Relaxed structures: La2MnCoSi6

Biaxial strain was applied to La2MnCoSi6 in the (001) plane. Positive strain is tensile. Indices refer to the conventional cell of the ordered crystal (Amm2). On the tetragonal axes of the simpler crystal in which Co and Mn aren't told apart, (001) is of the type {001}. The atoms and the rest of the lattice relaxed, so that the only stress is the imposed one.

La2MnCoSi6 (Amm2), relaxed in PBEsol:
{"group": "Amm2", "cell": {"a": 5.879, "b": 5.859, "c": 9.677}, "sites": [["Co", "2b", 0.5, 0, 0.8401], ["La", "2a", 0, 0, 0.9966], ["La", "2b", 0.5, 0, 0.4998], ["Mn", "2a", 0, 0, 0.3427], ["Si", "2a", 0, 0, 0.5739], ["Si", "2b", 0.5, 0, 0.0731], ["Si", "8f", 0.2547, 0.246, 0.2428]]}

La2MnCoSi6 (Amm2), relaxed in r2SCAN+SOC:
{"group": "Amm2", "cell": {"a": 5.927, "b": 5.912, "c": 9.749}, "sites": [["Co", "2b", 0.5, 0, 0.8399], ["La", "2a", 0, 0, 0.9966], ["La", "2b", 0.5, 0, 0.5011], ["Mn", "2a", 0, 0, 0.342], ["Si", "2a", 0, 0, 0.5725], ["Si", "2b", 0.5, 0, 0.0737], ["Si", "8f", 0.2565, 0.2445, 0.2429]]}

La2MnCoSi6 (Amm2), -0.75% biaxial strain in the (001) plane, relaxed in r2SCAN:
{"group": "Amm2", "cell": {"a": 5.883, "b": 5.867, "c": 9.801}, "sites": [["Co", "2b", 0.5, 0, 0.8404], ["La", "2a", 0, 0, 0.9971], ["La", "2b", 0.5, 0, 0.5008], ["Mn", "2a", 0, 0, 0.3426], ["Si", "2a", 0, 0, 0.5725], ["Si", "2b", 0.5, 0, 0.0735], ["Si", "8f", 0.2558, 0.2451, 0.2426]]}

La2MnCoSi6 (Amm2), -0.75% biaxial strain in the (001) plane, relaxed in PBEsol:
{"group": "Amm2", "cell": {"a": 5.835, "b": 5.815, "c": 9.731}, "sites": [["Co", "2b", 0.5, 0, 0.8408], ["La", "2a", 0, 0, 0.997], ["La", "2b", 0.5, 0, 0.4996], ["Mn", "2a", 0, 0, 0.3433], ["Si", "2a", 0, 0, 0.5737], ["Si", "2b", 0.5, 0, 0.0729], ["Si", "8f", 0.2543, 0.2464, 0.2425]]}

La2MnCoSi6 (Amm2), -0.75% biaxial strain in the (001) plane, relaxed in r2SCAN+SOC:
{"group": "Amm2", "cell": {"a": 5.883, "b": 5.867, "c": 9.8}, "sites": [["Co", "2b", 0.5, 0, 0.8405], ["La", "2a", 0, 0, 0.997], ["La", "2b", 0.5, 0, 0.5007], ["Mn", "2a", 0, 0, 0.3425], ["Si", "2a", 0, 0, 0.5724], ["Si", "2b", 0.5, 0, 0.0735], ["Si", "8f", 0.256, 0.2449, 0.2427]]}

La2MnCoSi6 (Amm2), -0.75% biaxial strain in the (001) plane, relaxed in HSE06:
{"group": "Amm2", "cell": {"a": 5.847, "b": 5.842, "c": 9.76}, "sites": [["Co", "2b", 0.5, 0, 0.8393], ["La", "2a", 0, 0, 0.9984], ["La", "2b", 0.5, 0, 0.5019], ["Mn", "2a", 0, 0, 0.3412], ["Si", "2a", 0, 0, 0.5676], ["Si", "2b", 0.5, 0, 0.0714], ["Si", "8f", 0.2562, 0.2443, 0.2444]]}

La2MnCoSi6 (Amm2), -1.5% biaxial strain in the (001) plane, relaxed in r2SCAN:
{"group": "Amm2", "cell": {"a": 5.839, "b": 5.822, "c": 9.852}, "sites": [["Co", "2b", 0.5, 0, 0.841], ["La", "2a", 0, 0, 0.9975], ["La", "2b", 0.5, 0, 0.5004], ["Mn", "2a", 0, 0, 0.3432], ["Si", "2a", 0, 0, 0.5725], ["Si", "2b", 0.5, 0, 0.0735], ["Si", "8f", 0.2553, 0.2455, 0.2424]]}

La2MnCoSi6 (Amm2), -1.5% biaxial strain in the (001) plane, relaxed in PBEsol:
{"group": "Amm2", "cell": {"a": 5.791, "b": 5.771, "c": 9.787}, "sites": [["Co", "2b", 0.5, 0, 0.8414], ["La", "2a", 0, 0, 0.9973], ["La", "2b", 0.5, 0, 0.4994], ["Mn", "2a", 0, 0, 0.344], ["Si", "2a", 0, 0, 0.5736], ["Si", "2b", 0.5, 0, 0.0729], ["Si", "8f", 0.2539, 0.2467, 0.2422]]}

La2MnCoSi6 (Amm2), -1.5% biaxial strain in the (001) plane, relaxed in r2SCAN+SOC:
{"group": "Amm2", "cell": {"a": 5.838, "b": 5.823, "c": 9.851}, "sites": [["Co", "2b", 0.5, 0, 0.8411], ["La", "2a", 0, 0, 0.9974], ["La", "2b", 0.5, 0, 0.5003], ["Mn", "2a", 0, 0, 0.3431], ["Si", "2a", 0, 0, 0.5725], ["Si", "2b", 0.5, 0, 0.0735], ["Si", "8f", 0.2555, 0.2454, 0.2424]]}

La2MnCoSi6 (Amm2), -1.5% biaxial strain in the (001) plane, relaxed in HSE06:
{"group": "Amm2", "cell": {"a": 5.803, "b": 5.798, "c": 9.81}, "sites": [["Co", "2b", 0.5, 0, 0.8399], ["La", "2a", 0, 0, 0.9987], ["La", "2b", 0.5, 0, 0.5016], ["Mn", "2a", 0, 0, 0.3417], ["Si", "2a", 0, 0, 0.5677], ["Si", "2b", 0.5, 0, 0.0713], ["Si", "8f", 0.2557, 0.2447, 0.2441]]}

La2MnCoSi6 (Amm2), -2.25% biaxial strain in the (001) plane, relaxed in r2SCAN:
{"group": "Amm2", "cell": {"a": 5.794, "b": 5.778, "c": 9.904}, "sites": [["Co", "2b", 0.5, 0, 0.8415], ["La", "2a", 0, 0, 0.9978], ["La", "2b", 0.5, 0, 0.5], ["Mn", "2a", 0, 0, 0.3438], ["Si", "2a", 0, 0, 0.5727], ["Si", "2b", 0.5, 0, 0.0735], ["Si", "8f", 0.2548, 0.2459, 0.2421]]}

La2MnCoSi6 (Amm2), -2.25% biaxial strain in the (001) plane, relaxed in PBEsol:
{"group": "Amm2", "cell": {"a": 5.747, "b": 5.727, "c": 9.842}, "sites": [["Co", "2b", 0.5, 0, 0.8421], ["La", "2a", 0, 0, 0.9975], ["La", "2b", 0.5, 0, 0.4991], ["Mn", "2a", 0, 0, 0.3447], ["Si", "2a", 0, 0, 0.5736], ["Si", "2b", 0.5, 0, 0.0729], ["Si", "8f", 0.2536, 0.2469, 0.2419]]}

La2MnCoSi6 (Amm2), -2.25% biaxial strain in the (001) plane, relaxed in r2SCAN+SOC:
{"group": "Amm2", "cell": {"a": 5.794, "b": 5.779, "c": 9.903}, "sites": [["Co", "2b", 0.5, 0, 0.8416], ["La", "2a", 0, 0, 0.9977], ["La", "2b", 0.5, 0, 0.4999], ["Mn", "2a", 0, 0, 0.3437], ["Si", "2a", 0, 0, 0.5726], ["Si", "2b", 0.5, 0, 0.0735], ["Si", "8f", 0.255, 0.2458, 0.2421]]}

La2MnCoSi6 (Amm2), -2.25% biaxial strain in the (001) plane, relaxed in HSE06:
{"group": "Amm2", "cell": {"a": 5.759, "b": 5.754, "c": 9.861}, "sites": [["Co", "2b", 0.5, 0, 0.8405], ["La", "2a", 0, 0, 0.999], ["La", "2b", 0.5, 0, 0.5012], ["Mn", "2a", 0, 0, 0.3423], ["Si", "2a", 0, 0, 0.5679], ["Si", "2b", 0.5, 0, 0.0713], ["Si", "8f", 0.2551, 0.2452, 0.2438]]}

La2MnCoSi6 (Amm2), -2.25% biaxial strain in the (001) plane, other dimensions held, relaxed in r2SCAN:
{"group": "Amm2", "cell": {"a": 5.794, "b": 5.778, "c": 9.751}, "sites": [["Co", "2b", 0.5, 0, 0.8415], ["La", "2a", 0, 0, 0.9966], ["La", "2b", 0.5, 0, 0.4994], ["Mn", "2a", 0, 0, 0.3439], ["Si", "2a", 0, 0, 0.5743], ["Si", "2b", 0.5, 0, 0.0742], ["Si", "8f", 0.2549, 0.246, 0.2419]]}

La2MnCoSi6 (Amm2), -2.25% biaxial strain in the (001) plane, other dimensions held, relaxed in PBEsol:
{"group": "Amm2", "cell": {"a": 5.747, "b": 5.727, "c": 9.677}, "sites": [["Co", "2b", 0.5, 0, 0.842], ["La", "2a", 0, 0, 0.9963], ["La", "2b", 0.5, 0, 0.4985], ["Mn", "2a", 0, 0, 0.3447], ["Si", "2a", 0, 0, 0.5752], ["Si", "2b", 0.5, 0, 0.0737], ["Si", "8f", 0.2539, 0.2468, 0.2417]]}

La2MnCoSi6 (Amm2), -2.25% biaxial strain in the (001) plane, other dimensions held, relaxed in r2SCAN+SOC:
{"group": "Amm2", "cell": {"a": 5.794, "b": 5.779, "c": 9.749}, "sites": [["Co", "2b", 0.5, 0, 0.8416], ["La", "2a", 0, 0, 0.9965], ["La", "2b", 0.5, 0, 0.4993], ["Mn", "2a", 0, 0, 0.3439], ["Si", "2a", 0, 0, 0.5743], ["Si", "2b", 0.5, 0, 0.0742], ["Si", "8f", 0.255, 0.2458, 0.2419]]}

La2MnCoSi6 (Amm2), -2.25% biaxial strain in the (001) plane, other dimensions held, relaxed in HSE06:
{"group": "Amm2", "cell": {"a": 5.759, "b": 5.754, "c": 9.711}, "sites": [["Co", "2b", 0.5, 0, 0.8405], ["La", "2a", 0, 0, 0.9977], ["La", "2b", 0.5, 0, 0.5006], ["Mn", "2a", 0, 0, 0.3425], ["Si", "2a", 0, 0, 0.5698], ["Si", "2b", 0.5, 0, 0.072], ["Si", "8f", 0.2552, 0.2452, 0.2436]]}
